Relaxed point defects in Pb2Sb2Te4S (P-3m1)

Each is one defect in a periodic cell, named by the atoms that it adds and removes. Nearby atoms may have rearranged, and its site needn't be the most stable one. Unless it was free, the lattice is the bulk crystal's, which may come from another functional.

Pb in place of one Te atom (Pb15S7Sb14Te27, charge -2), relaxed in r2SCAN+rVV10:
63
Lattice="8.6612 7.5008 0 -2.1653 11.2512 0 0 0 17.5308" pbc="T T T"
Pb 0.006 2.488 1.665
Pb 2.151 6.203 1.67
Pb 6.473 6.241 1.7
Pb -0.023 10.03 1.671
Pb 4.382 9.998 1.668
Pb 2.175 13.715 1.715
Pb 6.506 13.763 1.715
Te 0.002 4.98 3.614
Te 4.362 5.036 3.57
Te 2.174 8.753 3.619
Te 6.514 8.761 3.619
Te -0.032 12.499 3.635
Te 4.307 12.494 3.591
Te 6.514 16.225 3.573
Sb -0.005 7.493 5.554
Sb 4.357 7.468 5.574
Sb 2.181 11.26 5.578
Sb 4.339 14.993 5.562
Sb 0.017 0.124 5.835
Sb 2.054 3.682 5.83
Sb 6.612 11.173 5.836
Te 6.518 13.765 7.249
Te 6.513 6.216 7.265
Te 2.194 6.256 7.253
Te 0.044 9.974 7.251
Te 4.348 9.983 7.266
Te 2.222 13.748 7.253
Pb 0.032 2.492 7.738
Te -0.022 5.034 10.206
Te 4.298 5.017 10.214
Te 6.447 8.745 10.211
Te 2.143 8.757 10.222
Te -0.009 12.503 10.208
Te 4.315 12.502 10.209
Te 6.472 16.272 10.212
Sb 2.15 3.764 11.889
Sb -0.012 7.531 11.903
Sb 4.303 7.499 11.902
Sb 8.646 7.505 11.893
Sb 2.178 11.252 11.894
Sb 6.491 11.255 11.892
Sb 4.321 15.009 11.894
Te 0 2.506 13.833
Te 6.501 6.238 13.834
Te 2.152 6.252 13.84
Te 0.001 10.013 13.841
Te 4.346 10.003 13.849
Te 2.181 13.761 13.83
Te 6.492 13.754 13.828
Pb -0.014 5.007 15.901
Pb 4.323 4.999 15.906
Pb 2.154 8.756 15.913
Pb 6.493 8.757 15.89
Pb 0 12.505 15.887
Pb 4.319 12.516 15.908
Pb 6.486 16.251 15.915
S 2.14 3.767 17.469
S 0.007 7.496 17.475
S 4.322 7.518 17.464
S 6.497 11.213 17.472
S -2.107 11.262 17.457
S 2.158 11.263 17.464
S 4.317 15.008 17.464

Sb in place of one S atom (Pb14S6Sb15Te28, charge -1), relaxed in r2SCAN+rVV10:
63
Lattice="8.6612 7.5008 0 -2.1653 11.2512 0 0 0 17.5308" pbc="T T T"
S 2.177 3.785 0
S 2.193 11.253 0.009
Pb 2.175 6.249 1.649
Pb 0.011 2.549 1.704
Pb 6.446 6.209 1.686
Pb 0.052 9.963 1.687
Pb 4.353 9.997 1.66
Pb 2.159 13.731 1.671
Pb 6.491 13.76 1.664
Te 4.272 4.957 3.746
Te 0.001 5.066 3.731
Te 2.223 8.724 3.737
Te 6.501 8.743 3.681
Te -0.007 12.498 3.692
Te 4.331 12.501 3.656
Te 6.491 16.262 3.684
Sb 2.186 3.744 5.648
Sb 0.01 7.48 5.639
Sb 4.327 7.495 5.655
Sb -2.16 11.24 5.676
Sb 2.163 11.239 5.657
Sb 6.511 11.227 5.654
Sb 4.347 14.993 5.651
Te -0.014 2.482 7.332
Te 2.182 6.248 7.332
Te 6.543 6.209 7.338
Te 0.038 10.019 7.334
Te 4.362 9.989 7.326
Te 2.19 13.741 7.321
Te 6.526 13.738 7.314
Te -0.031 5.019 10.213
Te 4.304 5.014 10.205
Te 6.454 8.734 10.194
Te 2.132 8.768 10.199
Te -0.051 12.545 10.185
Te 4.304 12.507 10.193
Te 6.509 16.275 10.191
Sb 2.145 3.757 11.871
Sb -0.021 7.527 11.87
Sb 4.327 7.513 11.871
Sb 8.65 7.513 11.85
Sb 2.159 11.255 11.871
Sb 6.479 11.272 11.882
Sb 4.308 15.006 11.875
Te 0.001 2.497 13.839
Te 6.502 6.257 13.834
Te -0.009 10.013 13.844
Te 4.27 10.033 13.785
Te 6.494 13.691 13.793
Te 2.221 13.8 13.777
Te 2.162 6.254 13.87
Pb 6.438 8.783 15.832
Pb 0.048 12.544 15.837
Pb 6.477 16.201 15.827
Pb -0.002 4.988 15.865
Pb 4.328 5.019 15.856
Pb 2.136 8.753 15.862
Pb 4.315 12.504 15.876
Sb -0.001 0.003 17.526
S 0.029 7.472 17.528
S 4.3 7.505 17.517
S 6.463 11.288 17.528
S 4.319 14.972 17.527

Sb in place of one Pb atom (Pb31S16Sb33Te64, charge +1), relaxed in r2SCAN+rVV10:
144
Lattice="17.3224 0 0 8.6612 15.0017 0 0 0 17.5308" pbc="T T T"
S 4.334 -0.002 0.004
S 8.664 7.498 -0.001
S 17.323 7.5 0.004
S 15.16 11.252 -0.001
S 19.488 11.252 -0.001
S 17.325 14.997 -0.001
S 21.657 15 0.003
S 17.327 0.155 0.112
S 15.283 3.674 0.1
S 19.359 3.671 0.102
Pb 4.325 2.491 1.632
Pb 8.655 2.485 1.639
Pb 12.99 2.491 1.632
Pb 6.487 6.238 1.637
Pb 10.824 6.237 1.637
Pb 15.153 6.229 1.636
Pb 19.48 6.231 1.634
Pb 8.656 9.992 1.635
Pb 12.987 9.99 1.636
Pb 17.317 9.993 1.636
Pb 21.646 9.99 1.636
Pb 10.819 13.743 1.633
Pb 15.157 13.736 1.635
Pb 19.479 13.738 1.636
Pb 23.815 13.74 1.634
Sb 17.32 2.482 1.748
Te 2.109 1.284 3.581
Te 6.493 1.253 3.647
Te 10.834 1.254 3.647
Te 15.22 1.282 3.582
Te 17.325 4.926 3.583
Te 4.33 5 3.646
Te 8.663 5.002 3.644
Te 12.997 5 3.647
Te 15.16 8.747 3.649
Te 19.489 8.746 3.647
Te 6.498 8.752 3.645
Te 10.829 8.752 3.646
Te 8.664 12.503 3.645
Te 12.99 12.505 3.648
Te 17.324 12.502 3.649
Te 21.66 12.505 3.648
Sb 0.004 0.003 5.616
Sb 8.662 0.029 5.578
Sb 12.987 0.001 5.637
Sb 2.174 3.756 5.622
Sb 6.502 3.764 5.599
Sb 10.829 3.766 5.601
Sb 15.16 3.756 5.623
Sb 4.345 7.5 5.6
Sb 8.664 7.505 5.606
Sb 12.984 7.501 5.604
Sb 17.326 7.512 5.636
Sb 6.509 11.249 5.599
Sb 10.82 11.25 5.601
Sb 15.135 11.24 5.578
Sb 19.513 11.241 5.578
Sb 13.006 14.997 5.638
Te 4.341 2.511 7.271
Te 8.672 2.512 7.259
Te 13.007 2.514 7.273
Te 17.335 2.504 7.275
Te 15.164 6.247 7.274
Te 19.506 6.25 7.272
Te 6.51 6.258 7.266
Te 10.835 6.26 7.27
Te 8.672 10.003 7.267
Te 12.997 10.006 7.261
Te 17.334 9.98 7.253
Te 21.669 10.003 7.258
Te 10.83 13.759 7.269
Te 15.154 13.771 7.257
Te 19.513 13.768 7.253
Te 23.837 13.755 7.269
Te 2.159 1.245 10.25
Te 17.316 12.49 10.245
Te 15.156 1.245 10.251
Te 6.488 1.253 10.255
Te 10.826 1.252 10.253
Te 4.326 4.994 10.261
Te 8.657 4.997 10.267
Te 12.986 4.991 10.261
Te 17.317 4.99 10.25
Te 6.495 8.738 10.265
Te 10.818 8.739 10.266
Te 15.145 8.733 10.255
Te 19.488 8.734 10.257
Te 8.657 12.492 10.26
Te 12.977 12.493 10.254
Te 21.656 12.492 10.254
Sb 8.665 -0.001 11.908
Sb 2.164 3.743 11.909
Sb 6.485 3.739 11.927
Sb 10.844 3.737 11.929
Sb 15.164 3.743 11.909
Sb 4.322 7.486 11.928
Sb 8.666 7.492 11.877
Sb 13.008 7.485 11.928
Sb 17.325 7.492 11.905
Sb 15.155 11.243 11.91
Sb 19.494 11.244 11.909
Sb 6.5 11.257 11.924
Sb 10.83 11.257 11.925
Sb 8.665 15 11.908
Sb 12.992 14.998 11.904
Sb 21.661 14.998 11.905
Te 4.328 2.495 13.882
Te 8.664 2.492 13.876
Te 12.999 2.495 13.883
Te 17.325 2.497 13.877
Te 6.479 6.234 13.909
Te 10.848 6.234 13.908
Te 15.161 6.245 13.883
Te 19.484 6.245 13.885
Te 8.662 10.026 13.911
Te 12.995 9.998 13.877
Te 17.323 9.999 13.867
Te 21.652 9.999 13.878
Te 15.159 13.747 13.867
Te 19.489 13.747 13.867
Te 10.827 13.753 13.882
Te 23.82 13.754 13.882
Pb 2.161 1.267 15.902
Pb 6.508 1.254 15.876
Pb 10.839 1.254 15.877
Pb 15.186 1.27 15.905
Pb 4.349 5.015 15.864
Pb 8.672 5.004 15.887
Pb 12.996 5.015 15.869
Pb 17.329 4.987 15.907
Pb 6.502 8.759 15.887
Pb 10.839 8.761 15.885
Pb 15.171 8.762 15.876
Pb 19.493 8.762 15.877
Pb 8.672 12.499 15.865
Pb 13.005 12.512 15.875
Pb 17.333 12.51 15.868
Pb 21.66 12.512 15.876
S 6.496 3.75 17.526
S 10.832 3.749 17.527
S 4.332 7.499 17.526
S 12.995 7.498 17.527
S 6.5 11.248 17.525
S 10.827 11.248 17.524

Te in place of one Sb atom (Pb32S16Sb31Te65, charge +1), relaxed in r2SCAN+rVV10:
144
Lattice="17.3224 0 0 8.6612 15.0017 0 0 0 17.5308" pbc="T T T"
S 2.17 3.742 0.019
S 6.486 3.737 0.028
S 10.842 3.741 0.028
S 15.164 3.74 0.021
S 4.336 7.498 0.012
S 8.665 7.515 0.03
S 12.999 7.497 0.014
S 17.328 7.501 0.007
S 6.503 11.25 0.017
S 10.83 11.249 0.018
S 15.166 11.244 0.008
S 19.49 11.244 0.006
S 8.668 14.997 0.013
S 12.993 14.996 0.019
S 17.329 14.993 0.012
S 21.665 14.994 0.02
Pb 4.336 2.489 1.637
Pb 8.661 2.483 1.648
Pb 12.984 2.487 1.639
Pb 17.326 2.489 1.644
Pb 8.66 9.975 1.635
Pb 10.832 13.732 1.641
Pb 23.818 13.731 1.644
Pb 6.491 6.236 1.651
Pb 10.828 6.238 1.653
Pb 15.164 6.24 1.656
Pb 19.482 6.242 1.656
Pb 12.999 9.988 1.655
Pb 17.324 9.986 1.656
Pb 21.646 9.989 1.654
Pb 15.16 13.729 1.655
Pb 19.488 13.727 1.655
Te 2.158 1.238 3.687
Te 6.498 1.246 3.669
Te 10.834 1.243 3.673
Te 15.178 1.237 3.686
Te 4.332 4.997 3.67
Te 8.666 4.996 3.655
Te 13.003 4.995 3.673
Te 17.329 4.997 3.669
Te 15.163 8.75 3.671
Te 6.499 8.752 3.671
Te 10.832 8.754 3.672
Te 19.493 8.75 3.671
Te 8.669 12.518 3.69
Te 12.996 12.499 3.668
Te 17.328 12.498 3.671
Te 21.659 12.497 3.668
Sb 4.364 0.01 5.618
Sb 8.665 0.001 5.63
Sb 12.976 0.011 5.615
Sb 2.196 3.761 5.616
Sb 6.512 3.755 5.637
Sb 10.826 3.755 5.636
Sb 15.144 3.759 5.618
Sb 4.335 7.5 5.629
Sb 8.668 7.49 5.636
Sb 13 7.499 5.632
Sb 17.329 7.502 5.627
Sb 6.502 11.223 5.616
Sb 10.837 11.224 5.617
Sb 15.169 11.248 5.624
Sb 19.492 11.25 5.627
Te 8.67 14.994 5.631
Te 4.361 2.506 7.28
Te 8.68 2.5 7.288
Te 12.999 2.504 7.281
Te 17.343 2.474 7.286
Te 6.512 6.25 7.287
Te 10.844 6.247 7.289
Te 15.173 6.248 7.288
Te 19.506 6.249 7.285
Te 8.679 9.988 7.279
Te 13.009 9.998 7.285
Te 17.34 10.002 7.286
Te 21.671 9.999 7.286
Te 10.827 13.762 7.289
Te 15.176 13.752 7.286
Te 19.505 13.755 7.285
Te 23.853 13.76 7.285
Te 2.156 1.241 10.271
Te 6.488 1.244 10.266
Te 10.818 1.243 10.269
Te 15.146 1.243 10.269
Te 4.325 4.99 10.267
Te 8.654 4.991 10.268
Te 12.983 4.99 10.268
Te 17.313 4.967 10.251
Te 6.49 8.741 10.268
Te 10.816 8.741 10.267
Te 15.146 8.74 10.259
Te 19.481 8.741 10.259
Te 8.653 12.491 10.268
Te 12.965 12.504 10.257
Te 17.316 12.501 10.255
Te 21.666 12.505 10.255
Sb 2.168 3.737 11.92
Sb 6.496 3.741 11.917
Sb 10.831 3.741 11.918
Sb 15.158 3.737 11.921
Sb 4.333 7.493 11.915
Sb 8.663 7.496 11.918
Sb 12.994 7.495 11.916
Sb 17.325 7.493 11.904
Sb 6.505 11.245 11.922
Sb 10.823 11.245 11.921
Sb 15.16 11.245 11.903
Sb 19.49 11.245 11.904
Sb 8.663 14.995 11.924
Sb 12.99 14.999 11.92
Sb 17.324 14.994 11.916
Sb 21.661 14.998 11.922
Te 4.336 2.495 13.894
Te 8.667 2.495 13.896
Te 12.998 2.495 13.893
Te 17.329 2.494 13.89
Te 6.501 6.247 13.894
Te 10.834 6.245 13.894
Te 15.167 6.247 13.885
Te 19.488 6.247 13.883
Te 8.668 9.998 13.893
Te 13.003 9.999 13.881
Te 17.328 9.993 13.857
Te 21.653 9.997 13.883
Te 10.832 13.747 13.89
Te 15.162 13.739 13.883
Te 19.492 13.74 13.884
Te 23.826 13.745 13.889
Pb 6.506 1.242 15.882
Pb 10.839 1.245 15.884
Pb 2.172 1.254 15.887
Pb 15.173 1.252 15.887
Pb 4.33 5.013 15.883
Pb 8.672 5.008 15.874
Pb 13.013 5.013 15.882
Pb 17.333 5.011 15.882
Pb 6.496 8.765 15.882
Pb 10.849 8.764 15.882
Pb 15.167 8.758 15.885
Pb 19.499 8.757 15.885
Pb 8.672 12.512 15.887
Pb 13.007 12.504 15.88
Pb 17.332 12.508 15.885
Pb 21.661 12.504 15.88

Te in place of one Pb atom (Pb31S16Sb32Te65, charge +2), relaxed in r2SCAN+rVV10:
144
Lattice="17.3224 0 0 8.6612 15.0017 0 0 0 17.5308" pbc="T T T"
S 17.326 0.1 0.1
S 15.233 3.704 0.085
S 19.402 3.697 0.096
Pb 4.355 2.513 1.576
Pb 8.659 2.482 1.616
Pb 12.963 2.515 1.575
Pb 6.491 6.239 1.618
Pb 10.822 6.238 1.617
Pb 15.121 6.247 1.58
Pb 19.518 6.247 1.573
Pb 8.656 9.989 1.614
Pb 12.991 9.992 1.613
Pb 17.318 9.995 1.606
Pb 21.645 9.992 1.612
Pb 10.814 13.712 1.581
Pb 15.159 13.736 1.606
Pb 19.481 13.738 1.608
Pb 23.825 13.708 1.577
Te 17.321 2.487 1.965
Te 2.135 1.272 3.574
Te 6.491 1.252 3.642
Te 10.841 1.255 3.642
Te 15.198 1.27 3.568
Te 17.327 4.944 3.56
Te 4.33 5 3.64
Te 8.664 5 3.642
Te 12.998 5 3.641
Te 15.164 8.748 3.644
Te 19.487 8.746 3.642
Te 6.498 8.752 3.642
Te 10.832 8.752 3.644
Te 8.665 12.504 3.642
Te 12.992 12.511 3.647
Te 17.326 12.505 3.628
Te 21.662 12.507 3.645
Sb 8.663 0.047 5.531
Sb 15.12 11.231 5.529
Sb 19.53 11.229 5.524
Sb 6.509 3.777 5.584
Sb 10.814 3.776 5.584
Sb 4.358 7.504 5.584
Sb 8.663 7.51 5.601
Sb 12.967 7.505 5.583
Sb 6.511 11.236 5.583
Sb 10.814 11.237 5.583
Sb 21.624 14.989 5.649
Sb 2.193 3.77 5.66
Sb 15.135 3.769 5.66
Sb 17.322 7.543 5.656
Sb 8.663 14.988 5.652
Sb 13.032 14.984 5.654
Te 8.665 2.507 7.244
Te 13.002 10.011 7.241
Te 17.333 9.987 7.24
Te 21.659 10.007 7.241
Te 15.166 13.769 7.242
Te 19.509 13.765 7.234
Te 4.341 2.516 7.274
Te 12.997 2.513 7.273
Te 17.331 2.506 7.296
Te 6.509 6.262 7.26
Te 10.828 6.262 7.261
Te 15.157 6.253 7.275
Te 19.505 6.256 7.276
Te 8.669 10.003 7.261
Te 10.828 13.755 7.268
Te 23.832 13.752 7.27
Te 2.159 1.245 10.244
Te 15.155 1.245 10.241
Te 6.486 1.255 10.237
Te 10.827 1.254 10.237
Te 4.327 4.992 10.248
Te 8.662 4.996 10.248
Te 12.99 4.992 10.247
Te 17.319 4.989 10.243
Te 6.486 8.744 10.246
Te 10.825 8.742 10.247
Te 15.148 8.732 10.239
Te 19.488 8.729 10.239
Te 8.657 12.497 10.245
Te 12.981 12.497 10.235
Te 17.321 12.492 10.212
Te 21.657 12.493 10.236
Sb 0.003 -0.002 11.9
Sb 8.666 0.003 11.882
Sb 2.166 3.744 11.902
Sb 6.489 3.741 11.903
Sb 10.847 3.738 11.908
Sb 15.165 3.742 11.899
Sb 4.321 7.487 11.907
Sb 8.665 7.496 11.85
Sb 13.01 7.486 11.907
Sb 17.326 7.489 11.892
Sb 15.155 11.243 11.884
Sb 19.498 11.242 11.884
Sb 6.499 11.258 11.901
Sb 10.83 11.259 11.9
Sb 12.99 15 11.891
Sb 21.664 14.999 11.891
Te 17.322 10.002 13.846
Te 15.163 13.744 13.845
Te 19.481 13.743 13.844
Te 4.326 2.493 13.867
Te 8.663 2.489 13.858
Te 12.999 2.491 13.868
Te 17.323 2.499 13.866
Te 6.484 6.241 13.887
Te 10.837 6.241 13.886
Te 15.164 6.243 13.868
Te 19.479 6.244 13.87
Te 8.662 10.023 13.889
Te 12.996 10.002 13.856
Te 21.651 10.001 13.858
Te 10.826 13.757 13.864
Te 23.815 13.759 13.865
Pb 6.506 1.248 15.847
Pb 10.835 1.248 15.847
Pb 4.342 5.01 15.834
Pb 12.998 5.013 15.836
Pb 15.174 8.763 15.847
Pb 19.489 8.765 15.846
Pb 8.672 12.513 15.837
Pb 13.007 12.515 15.846
Pb 21.654 12.517 15.845
Pb 2.151 1.273 15.897
Pb 15.194 1.273 15.903
Pb 8.669 5.008 15.859
Pb 17.329 4.978 15.903
Pb 6.506 8.76 15.857
Pb 10.834 8.761 15.855
Pb 17.33 12.509 15.852
S 4.325 0.001 17.521
S 13.002 0.002 17.519
S 6.497 3.751 17.511
S 10.829 3.751 17.511
S 4.338 7.5 17.509
S 8.665 7.498 17.518
S 12.989 7.499 17.512
S 17.323 7.495 17.519
S 6.502 11.245 17.509
S 10.822 11.247 17.51
S 15.155 11.25 17.514
S 19.49 11.251 17.515
S 17.324 14.997 17.516

Pb in place of one Sb atom (Pb33S16Sb31Te64, charge -1), relaxed in r2SCAN+rVV10:
144
Lattice="17.3224 0 0 8.6612 15.0017 0 0 0 17.5308" pbc="T T T"
Pb 4.34 2.493 1.635
Pb 8.662 2.498 1.644
Pb 12.986 2.492 1.636
Pb 6.501 6.237 1.646
Pb 10.823 6.238 1.648
Pb 15.151 6.229 1.639
Pb 19.493 6.228 1.639
Pb 8.659 9.985 1.637
Pb 12.98 9.991 1.639
Pb 17.32 9.991 1.632
Pb 21.664 9.99 1.638
Pb 15.149 13.753 1.639
Pb 19.492 13.752 1.638
Pb 17.322 2.482 1.659
Pb 10.818 13.745 1.662
Pb 23.825 13.746 1.661
Te 2.212 1.274 3.606
Te 6.505 1.257 3.632
Te 10.829 1.254 3.63
Te 15.125 1.273 3.606
Te 4.34 5 3.631
Te 12.992 5.002 3.631
Te 17.326 5.005 3.641
Te 6.502 8.748 3.629
Te 10.828 8.75 3.63
Te 15.159 8.752 3.633
Te 19.489 8.751 3.633
Te 8.667 12.454 3.605
Te 12.999 12.5 3.641
Te 17.323 12.503 3.634
Te 21.652 12.501 3.639
Te 8.664 5.003 3.652
Sb 8.671 0.007 5.596
Pb 17.323 0.005 5.648
Sb 6.491 3.743 5.597
Sb 10.846 3.744 5.595
Sb 15.194 3.765 5.645
Sb 19.467 3.761 5.644
Sb 4.345 7.499 5.595
Sb 8.668 7.519 5.596
Sb 12.993 7.501 5.597
Sb 17.329 7.506 5.602
Sb 10.858 11.275 5.646
Sb 15.168 11.253 5.604
Sb 19.493 11.252 5.603
Sb 23.805 11.273 5.641
Sb 12.994 14.975 5.643
Sb 21.671 14.976 5.643
Te 6.516 6.253 7.25
Te 4.341 2.496 7.272
Te 8.68 2.502 7.251
Te 13.023 2.499 7.27
Te 17.341 2.655 7.34
Te 10.844 6.255 7.25
Te 15.165 6.276 7.26
Te 19.513 6.276 7.26
Te 8.681 10.021 7.271
Te 13.024 9.988 7.259
Te 17.341 10.002 7.256
Te 21.658 9.988 7.259
Te 10.969 13.683 7.333
Te 15.199 13.75 7.263
Te 23.7 13.669 7.34
Te 19.483 13.75 7.26
Te 2.158 1.246 10.242
Te 6.49 1.242 10.248
Te 10.818 1.241 10.249
Te 15.151 1.246 10.243
Te 4.322 4.999 10.249
Te 8.654 4.997 10.247
Te 12.987 5.001 10.246
Te 6.488 8.748 10.248
Te 10.824 8.748 10.246
Te 8.655 12.498 10.243
Te 17.317 5.034 10.264
Te 15.156 8.751 10.261
Te 19.477 8.752 10.259
Te 13.017 12.481 10.267
Te 17.314 12.487 10.262
Te 21.616 12.48 10.265
Sb 6.5 3.747 11.907
Sb 10.828 3.748 11.907
Sb 2.168 3.753 11.906
Sb 15.16 3.753 11.906
Sb 4.332 7.499 11.909
Sb 8.664 7.498 11.907
Sb 12.995 7.498 11.908
Sb 17.325 7.502 11.926
Sb 6.494 11.246 11.906
Sb 10.833 11.247 11.906
Sb 15.162 11.245 11.927
Sb 19.486 11.246 11.927
Sb 8.663 14.998 11.903
Sb 12.998 14.997 11.906
Sb 17.324 14.998 11.909
Sb 21.651 14.996 11.906
Te 4.334 2.497 13.863
Te 8.666 2.496 13.854
Te 12.998 2.498 13.864
Te 17.328 2.499 13.868
Te 6.5 6.247 13.854
Te 10.832 6.248 13.854
Te 15.158 6.246 13.872
Te 19.498 6.247 13.872
Te 8.666 10 13.865
Te 12.992 9.995 13.873
Te 17.326 10.001 13.903
Te 21.663 9.997 13.873
Te 10.832 13.749 13.867
Te 23.823 13.749 13.868
Te 15.161 13.753 13.872
Te 19.493 13.755 13.872
Pb 2.179 1.26 15.884
Pb 6.509 1.268 15.884
Pb 10.834 1.266 15.884
Pb 15.165 1.26 15.885
Pb 4.351 5.007 15.884
Pb 8.673 5.009 15.882
Pb 12.992 5.008 15.885
Pb 17.334 5.005 15.885
Pb 6.513 8.751 15.884
Pb 10.829 8.752 15.886
Pb 15.167 8.759 15.886
Pb 19.5 8.758 15.886
Pb 8.672 12.507 15.884
Pb 12.999 12.512 15.885
Pb 17.334 12.51 15.885
Pb 21.667 12.512 15.886
S 8.665 0.004 17.52
S 2.172 3.753 17.506
S 6.521 3.762 17.49
S 10.815 3.76 17.491
S 15.161 3.756 17.506
S 4.338 7.497 17.521
S 8.667 7.475 17.491
S 12.995 7.498 17.521
S 17.328 7.494 17.523
S 6.497 11.245 17.506
S 10.835 11.246 17.508
S 15.158 11.255 17.523
S 19.498 11.254 17.524
S 8.666 15 17.521
S 13.003 15 17.506
S 21.653 14.999 17.505

Sb in place of one Te atom (Pb32S16Sb33Te63, charge -1), relaxed in r2SCAN+rVV10:
144
Lattice="17.3224 0 0 8.6612 15.0017 0 0 0 17.5308" pbc="T T T"
S 0.004 0.002 0.001
S 4.331 -0.001 0.002
S 8.665 0 0.003
S 13 0 0.002
S 2.164 3.744 0.002
S 6.5 3.739 -0.001
S 15.169 3.744 0.001
S 17.328 7.496 0.002
S 21.651 7.502 -0.001
S 15.159 11.248 0.001
S 19.493 11.249 0.001
Pb 4.313 2.496 1.683
Pb 8.664 2.492 1.653
Pb 13.01 2.495 1.681
Pb 17.323 2.486 1.676
Pb 6.483 6.229 1.676
Pb 10.845 6.228 1.675
Pb 15.162 6.22 1.681
Pb 19.488 6.219 1.682
Pb 8.662 10.006 1.674
Pb 12.99 9.987 1.653
Pb 17.324 9.988 1.651
Pb 21.658 9.987 1.652
Pb 10.81 13.749 1.682
Pb 15.155 13.741 1.651
Pb 19.49 13.741 1.65
Pb 23.833 13.747 1.681
Te 4.352 5.008 3.636
Te 12.984 5.007 3.634
Te 8.666 12.477 3.631
Te 17.327 12.501 3.645
Te 2.167 1.248 3.667
Te 6.499 1.248 3.658
Te 10.833 1.246 3.656
Te 15.166 1.248 3.665
Te 8.668 4.998 3.658
Te 17.33 4.994 3.668
Te 15.166 8.75 3.656
Te 19.49 8.75 3.656
Te 6.497 8.751 3.658
Te 10.834 8.752 3.66
Te 12.998 12.502 3.657
Te 21.655 12.501 3.656
Sb 4.328 0.005 5.625
Sb 8.668 0 5.627
Sb 13.01 0.006 5.622
Sb 6.482 3.755 5.61
Sb 10.854 3.753 5.608
Sb 4.331 7.48 5.609
Sb 8.668 7.5 5.607
Sb 13.007 7.48 5.607
Sb 17.329 7.489 5.623
Sb 6.516 11.266 5.609
Sb 10.82 11.267 5.608
Sb 15.162 11.252 5.627
Sb 19.492 11.252 5.628
Sb 17.333 0.109 5.766
Sb 15.259 3.698 5.759
Sb 19.4 3.697 5.759
Te 4.349 2.493 7.299
Te 8.677 2.506 7.264
Te 13.009 2.49 7.298
Te 6.515 6.251 7.272
Te 10.844 6.251 7.269
Te 15.184 6.256 7.301
Te 19.494 6.257 7.3
Te 8.679 10.003 7.27
Te 13.005 9.998 7.265
Te 17.338 10 7.279
Te 21.674 9.999 7.262
Te 10.854 13.758 7.305
Te 15.173 13.753 7.281
Te 19.507 13.753 7.28
Te 23.825 13.755 7.3
Sb 17.34 2.501 7.482
Te 2.164 1.242 10.25
Te 6.493 1.242 10.264
Te 10.809 1.241 10.264
Te 15.138 1.24 10.253
Te 4.328 5 10.26
Te 8.653 4.993 10.262
Te 12.977 4.997 10.262
Te 17.315 5.004 10.25
Te 6.49 8.745 10.261
Te 10.816 8.743 10.263
Te 15.143 8.752 10.263
Te 19.482 8.75 10.262
Te 8.653 12.49 10.262
Te 12.987 12.49 10.263
Te 17.312 12.494 10.268
Te 21.642 12.491 10.264
Sb 2.169 3.749 11.91
Sb 6.501 3.746 11.927
Sb 10.822 3.744 11.928
Sb 15.155 3.748 11.911
Sb 4.335 7.501 11.927
Sb 8.662 7.495 11.926
Sb 12.988 7.499 11.927
Sb 17.321 7.505 11.915
Sb 6.495 11.241 11.927
Sb 10.828 11.242 11.927
Sb 15.156 11.245 11.931
Sb 19.488 11.246 11.93
Sb 8.661 14.996 11.91
Sb 12.998 14.993 11.916
Sb 17.321 14.995 11.932
Sb 21.645 14.992 11.919
Te 4.33 2.498 13.877
Te 8.664 2.494 13.883
Te 12.998 2.499 13.877
Te 17.325 2.497 13.872
Te 6.496 6.244 13.88
Te 10.83 6.245 13.881
Te 15.158 6.243 13.877
Te 19.491 6.244 13.875
Te 8.663 9.997 13.881
Te 12.994 9.996 13.883
Te 17.326 9.997 13.887
Te 21.657 9.998 13.884
Te 10.824 13.748 13.875
Te 15.159 13.748 13.888
Te 19.492 13.748 13.888
Te 23.825 13.748 13.876
Pb 2.172 1.257 15.894
Pb 6.495 1.262 15.899
Pb 10.84 1.261 15.899
Pb 15.164 1.257 15.894
Pb 4.34 5.009 15.9
Pb 8.667 5.019 15.914
Pb 12.997 5.009 15.9
Pb 17.331 5.009 15.894
Pb 6.515 8.749 15.913
Pb 10.823 8.751 15.914
Pb 15.165 8.751 15.897
Pb 19.497 8.75 15.898
Pb 8.668 12.505 15.899
Pb 12.99 12.512 15.897
Pb 17.327 12.508 15.891
Pb 21.667 12.512 15.898
S 10.827 3.74 17.529
S 8.669 7.496 17.499
S 13.006 7.505 17.528
S 6.492 11.247 17.527
S 10.84 11.25 17.529
